Relaxed structures from a DFT study of an interstitial N2 molecule in amorphous In-Ga-Zn oxide (In:Ga:Zn = 3:1:1)

They can include metastable forms and reference structures, such as a clean host or a free molecule. Learned potentials proposed many of the starting structures, and made any amorphous part.

A periodic cell (Ga14In42N2O98Zn14), relaxed in r2SCAN:
170
Lattice="12.9117 0 0 0 12.9117 0 0 0 12.9117" pbc="T T T"
O 7.913 2.809 0.03
O 0.63 3.419 0.086
O 2.443 5.44 0.064
O 10.656 3.109 0.166
O 12.271 5.99 0.312
O 10.062 7.929 0.318
O 2.124 8.259 0.503
In 12.126 1.734 0.646
O 10.92 12.757 0.708
O 8.975 5.602 0.826
O 8.02 12.443 0.785
O 4.874 8.802 0.85
In 6.085 11.274 0.869
Zn 8.551 9.038 1.028
In 3.686 6.903 1.139
O 0.842 0.518 1.222
O 3.831 11.469 1.173
O 12.051 9.548 1.308
In 3.936 0.75 1.466
In 7.048 1.484 1.456
In 0.885 5.194 1.507
Ga 7.152 6.015 1.513
In 12.765 11.571 1.486
O 3.043 2.741 1.738
In 9.256 3.682 1.694
In 10.876 6.466 1.729
O 5.326 5.82 1.897
Zn 0.842 8.599 1.911
O 5.776 0.086 2.288
O 7.427 7.71 2.416
O 9.29 10.223 2.384
In 9.538 12.43 2.378
O 8.972 1.681 2.542
O 5.884 2.933 2.548
O 10.882 4.569 2.6
O 0.175 6.964 2.736
O 2.804 5.829 2.833
In 4.159 4.148 2.908
O 7.84 4.819 2.901
In 5.557 8.688 2.886
O 1.111 10.406 2.876
O 6.445 10.538 2.945
Zn 2.993 11.067 2.946
O 12.235 1.786 3.143
In 1.518 2.008 3.136
Zn 10.986 9.633 3.08
O 11.41 11.713 3.207
O 2.903 0.182 3.26
O 0.823 4.089 3.334
O 3.606 9.218 3.342
O 10.167 7.467 3.408
Zn 8.111 10.253 3.942
Ga 6.725 3.839 3.99
Zn 6.251 12.294 3.991
In 11.8 3.688 4.179
In 8.302 7.227 4.302
O 8.295 12.212 4.298
Zn 9.173 2.07 4.424
In 1.341 6.061 4.352
O 3.217 2.782 4.492
In 12.169 0.115 4.604
O 5.204 4.586 4.793
O 11.811 9.03 4.75
O 7.308 2.342 4.923
Ga 11.306 7.295 4.885
In 0.728 9.934 4.912
O 5.639 8.186 5.022
O 1.129 0.934 5.12
O 12.195 5.74 5.119
In 3.36 0.77 5.283
O 9.964 3.609 5.345
O 7.558 5.714 5.427
O 1.715 7.903 5.429
In 3.666 8.788 5.381
O 8.216 9.065 5.443
O 5.064 12.533 5.424
O 10.434 0.921 5.475
O 2.568 10.628 5.599
Zn 5.713 6.316 5.758
O 12.72 11.519 5.983
O 12.441 3.039 6.213
In 3.55 3.985 6.236
O 9.998 7.192 6.222
In 9.164 12.399 6.232
O 1.678 5.063 6.285
O 3.946 6.184 6.63
Ga 0.832 1.89 6.678
Ga 7.034 2.132 6.694
In 9.071 5.069 6.676
Zn 6.597 9.039 6.833
Ga 9.585 8.896 6.94
O 10.064 10.728 6.896
Zn 10.57 2.445 6.991
O 2.624 2.052 7.073
In 12.628 5.013 7.059
O 7.591 0.361 7.254
O 5.338 1.735 7.271
In 2.16 7.056 7.442
Ga 2.522 10.609 7.461
In 5.463 12.436 7.476
O 7.981 3.387 7.583
O 6.068 7.238 7.643
O 3.387 8.953 7.605
In 11.974 10.898 7.815
O 3.323 12.225 7.751
O 10.825 4.38 7.862
O 0.141 6.857 7.905
O 5.902 10.474 7.931
O 4.527 4.143 8.141
O 8.261 9.037 8.215
O 10.061 1.094 8.332
O 0.308 1.152 8.306
Ga 4.792 5.987 8.431
O 0.989 10.222 8.393
O 8.729 5.767 8.644
O 11.018 8.964 8.558
In 2.264 0.706 8.865
Ga 5.047 2.564 8.916
N 1.362 3.815 9.079
In 7.402 7.355 9.23
Zn 7.403 4.254 9.293
O 3.282 6.767 9.286
In 8.088 0.704 9.361
Ga 10.138 4.729 9.549
Zn 4.028 8.644 9.505
O 5.976 12.772 9.591
In 12.166 7.452 9.684
O 11.889 11.739 9.716
In 11.611 1.006 9.803
O 6.112 5.664 9.802
O 3.762 1.721 9.874
O 6.674 2.47 9.896
In 9.574 9.773 9.899
N 1.895 3.718 10.028
In 6.382 10.721 10.042
O 8.373 11.54 10.198
O 5.841 8.71 10.345
O 11.188 3.286 10.41
In 0.786 10.592 10.502
O 2.166 12.343 10.52
O 0.633 6.08 10.62
O 10.842 6.08 10.631
O 8.648 8.069 10.713
O 8.767 4.338 10.85
O 2.587 9.228 10.79
O 9.428 1.092 11.018
In 4.431 0.18 11.165
O 12.528 8.882 11.178
In 2.23 7.085 11.401
O 12.758 1.027 11.566
Zn 5.358 5.541 11.603
Ga 9.453 2.827 11.71
In 12.311 4.641 11.671
O 4.987 11.127 11.708
O 10.234 10.36 11.823
Zn 6.229 2.69 11.853
O 4.687 3.808 11.897
In 9.051 6.451 11.873
O 4.306 7.114 11.937
In 9.416 12.204 12.145
Ga 1.361 0.137 12.181
Ga 5.955 8.299 12.246
O 2.92 1.13 12.466
In 2.793 3.322 12.608
O 6.89 6.65 12.56
Ga 11.343 9.112 12.578
O 1.118 11.179 12.603
O 5.591 1.03 12.743
In 3.17 10.031 12.707
O 7.168 9.696 12.792

A periodic cell (Ga14In42N2O98Zn14), relaxed in HSE06:
170
Lattice="12.9117 0 0 0 12.9117 0 0 0 12.9117" pbc="T T T"
O 7.898 2.813 0.033
O 0.628 3.427 0.047
O 2.427 5.445 0.085
O 10.627 3.068 0.183
O 12.229 5.946 0.331
O 10.067 7.929 0.324
O 2.138 8.265 0.508
In 12.127 1.731 0.563
O 10.917 12.752 0.687
O 8.966 5.602 0.839
O 8.028 12.437 0.774
O 4.867 8.764 0.872
In 6.088 11.276 0.868
Zn 8.551 9.027 1.047
In 3.686 6.887 1.139
O 0.807 0.539 1.205
O 3.837 11.47 1.156
O 12.057 9.576 1.287
In 7.051 1.471 1.436
In 3.951 0.77 1.462
In 0.87 5.2 1.499
Ga 7.133 5.993 1.528
In 12.761 11.592 1.477
O 3.023 2.746 1.738
In 9.248 3.669 1.694
In 10.847 6.444 1.738
O 5.305 5.755 1.846
Zn 0.837 8.612 1.901
O 5.782 0.071 2.263
O 9.296 10.229 2.389
In 9.542 12.437 2.36
O 8.958 1.668 2.544
O 5.822 2.856 2.549
O 7.392 7.679 2.454
O 10.843 4.562 2.628
O 0.19 6.961 2.714
In 4.143 4.15 2.901
O 7.793 4.741 2.871
O 2.822 5.843 2.852
In 5.548 8.711 2.9
O 1.099 10.427 2.876
O 6.443 10.542 2.944
Zn 2.982 11.088 2.921
In 1.503 2.02 3.131
Zn 11.008 9.663 3.06
O 2.901 0.214 3.235
O 12.254 1.793 3.209
O 11.411 11.751 3.195
O 0.81 4.105 3.308
O 10.158 7.457 3.408
O 3.616 9.263 3.36
Zn 8.108 10.267 3.934
Ga 6.686 3.759 3.954
Zn 6.241 12.309 3.985
In 11.806 3.697 4.183
In 1.342 6.073 4.337
In 8.309 7.267 4.323
O 8.291 12.215 4.295
Zn 9.185 2.062 4.43
O 3.194 2.809 4.488
In 12.168 0.123 4.622
O 11.843 9.025 4.701
O 5.217 4.564 4.779
O 7.318 2.321 4.93
Ga 11.305 7.309 4.875
In 0.728 9.955 4.91
O 5.608 8.187 5.027
O 1.142 0.917 5.132
O 12.202 5.758 5.111
In 3.365 0.807 5.246
O 9.981 3.6 5.359
O 7.588 5.759 5.433
O 1.728 7.898 5.426
In 3.651 8.804 5.378
O 8.204 9.086 5.448
O 5.049 12.564 5.422
O 10.428 0.902 5.498
O 2.547 10.619 5.629
Zn 5.72 6.306 5.745
O 12.687 11.506 5.984
O 12.466 3.053 6.221
In 3.549 3.997 6.231
O 10.016 7.228 6.22
In 9.157 12.374 6.21
O 1.678 5.073 6.266
O 3.957 6.154 6.632
Ga 0.859 1.901 6.672
Ga 7.056 2.117 6.701
In 9.066 5.057 6.674
Zn 6.582 9.024 6.846
Ga 9.573 8.905 6.948
O 10.058 10.729 6.911
Zn 10.587 2.452 7
In 12.63 5.034 7.042
O 2.656 2.039 7.051
O 7.626 0.354 7.265
O 5.37 1.713 7.283
In 2.177 7.044 7.429
Ga 2.521 10.59 7.485
In 5.458 12.438 7.474
O 7.981 3.391 7.574
O 3.387 8.939 7.605
O 6.061 7.229 7.656
In 11.971 10.885 7.826
O 3.343 12.183 7.807
O 10.838 4.408 7.86
O 0.172 6.842 7.932
O 5.924 10.492 7.923
O 4.544 4.122 8.125
O 8.26 9.011 8.227
O 0.352 1.184 8.311
O 10.082 1.137 8.375
Ga 4.793 5.967 8.429
O 0.983 10.217 8.407
O 8.728 5.756 8.637
O 11.009 8.977 8.585
In 2.285 0.692 8.858
Ga 5.057 2.549 8.912
N 1.39 3.859 9.085
In 7.396 7.33 9.23
Zn 7.415 4.245 9.296
O 3.287 6.755 9.272
In 8.097 0.688 9.367
Ga 10.15 4.745 9.55
Zn 4.028 8.618 9.518
O 5.988 12.771 9.589
In 12.177 7.47 9.684
O 11.934 11.764 9.697
In 11.648 1.007 9.778
O 6.11 5.651 9.801
O 3.775 1.7 9.865
O 6.677 2.468 9.894
In 9.537 9.739 9.911
N 1.923 3.744 10.025
In 6.369 10.727 10.03
O 8.364 11.519 10.198
O 11.198 3.316 10.43
O 5.841 8.723 10.361
In 0.791 10.603 10.507
O 2.172 12.348 10.523
O 10.845 6.105 10.62
O 0.636 6.119 10.651
O 8.624 8.038 10.718
O 2.592 9.231 10.807
O 8.781 4.347 10.854
O 9.393 1.089 11.031
In 4.436 0.179 11.167
O 12.524 8.9 11.175
In 2.233 7.104 11.421
O 12.773 1.023 11.537
Zn 5.353 5.541 11.605
Ga 9.441 2.825 11.71
In 12.326 4.668 11.65
O 5 11.138 11.709
Zn 6.212 2.693 11.848
O 10.221 10.357 11.806
O 4.666 3.81 11.902
In 9.052 6.443 11.887
O 4.295 7.111 11.936
In 9.415 12.199 12.135
Ga 1.375 0.139 12.173
Ga 5.956 8.291 12.26
O 2.925 1.133 12.473
In 2.787 3.329 12.62
O 6.886 6.645 12.575
Ga 11.335 9.121 12.571
O 1.123 11.194 12.603
O 5.584 1.033 12.74
In 3.176 10.029 12.71
O 7.15 9.681 12.835
